Relaxed structures: Fd-3m ZnAl2O4(110) on Fd-3m MgAl2O4(110)

1 cell of ZnAl2O4(110) on 1 of MgAl2O4(110), with [1-10] along [1-10]; the film is strained by +0.0% and +0.0% in the plane and +0.2% along its normal. The learned potential PET-MAD placed the film on the substrate, for up to three pairs of terminations. DFT then relaxed up to 6 Å on each side of the interface, with the rest of the substrate held and the rest of the film rigid, and the same atoms of each slab alone.

The strained slab of Fd-3m ZnAl2O4(110) alone (28 Al, 56 O and 14 Zn atoms), relaxed in r2SCAN+rVV10:
98
Lattice="5.7005 0 0 0 8.0617 0 0 0 33.6" pbc="T T F"
O 0.007 0.577 6.561
O 0.003 5.227 7.029
Al 0.003 7.043 7.078
Zn 0.003 1.952 7.87
O 1.483 3.157 8.31
O 4.223 3.157 8.31
O 1.323 6.86 8.316
O 4.383 6.86 8.315
Al 1.286 4.907 8.372
Al 4.42 4.907 8.372
Zn 2.853 7.939 8.441
O 2.853 4.953 9.367
Al 2.853 2.973 9.51
O 0.002 5.188 9.651
O 0.002 0.869 9.807
O 2.853 1.12 9.813
Al 0.002 7.071 9.766
Al 1.414 1.039 11.087
Al 4.291 1.038 11.087
O 1.611 2.912 11.092
O 4.094 2.912 11.092
Zn 2.852 6.004 11.075
O 1.288 7.167 11.119
O 4.417 7.167 11.119
Zn 0.002 3.942 11.157
O 0.002 0.905 12.353
O 2.853 1.114 12.352
Al 2.852 3.025 12.52
Al 0.002 7.055 12.519
O 2.852 4.938 12.687
O 0.002 5.143 12.687
Zn 2.852 0.003 13.946
Zn 0.002 2.016 13.947
O 1.594 3.127 13.947
O 4.111 3.13 13.947
Al 1.427 5.04 13.947
Al 4.277 5.041 13.947
O 1.26 6.951 13.947
O 4.444 6.954 13.947
O 2.852 4.936 15.208
O 0.002 5.144 15.207
Al 2.853 3.025 15.374
Al 0.002 7.056 15.375
O 0.002 0.907 15.542
O 2.853 1.113 15.542
Al 1.427 1.01 16.802
Al 4.277 1.009 16.802
O 1.594 2.923 16.802
O 4.111 2.921 16.802
Zn 0.002 4.034 16.801
Zn 2.852 6.047 16.802
O 1.261 7.161 16.802
O 4.445 7.158 16.802
O 0.002 0.905 18.062
O 2.853 1.114 18.061
Al 2.852 3.025 18.23
Al 0.002 7.055 18.229
O 2.852 4.938 18.397
O 0.002 5.143 18.397
Zn 2.852 0.003 19.656
Zn 0.002 2.016 19.657
O 1.594 3.127 19.656
O 4.111 3.13 19.656
Al 1.427 5.04 19.657
Al 4.277 5.041 19.657
O 1.26 6.951 19.657
O 4.444 6.954 19.657
O 2.852 4.936 20.917
O 0.002 5.144 20.916
Al 2.853 3.025 21.084
Al 0.002 7.056 21.085
O 0.002 0.907 21.252
O 2.853 1.113 21.252
Zn 0.001 3.94 22.445
Al 1.414 1.039 22.517
Al 4.291 1.039 22.517
O 1.61 2.913 22.51
O 4.093 2.912 22.51
Zn 2.852 6.003 22.524
O 1.29 7.167 22.482
O 4.413 7.167 22.482
O 0.002 0.867 23.793
O 2.852 1.124 23.791
Al 0.001 7.073 23.828
O 0.001 5.191 23.946
Al 2.851 2.976 24.095
O 2.853 4.956 24.236
Al 1.287 4.914 25.224
Al 4.418 4.914 25.226
Zn 2.85 7.946 25.164
O 1.483 3.162 25.296
O 4.222 3.162 25.296
O 1.326 6.86 25.29
O 4.378 6.862 25.294
Zn 0.003 1.961 25.744
Al 0.004 7.047 26.521
O 0.003 5.229 26.569
O 0.009 0.578 27.049
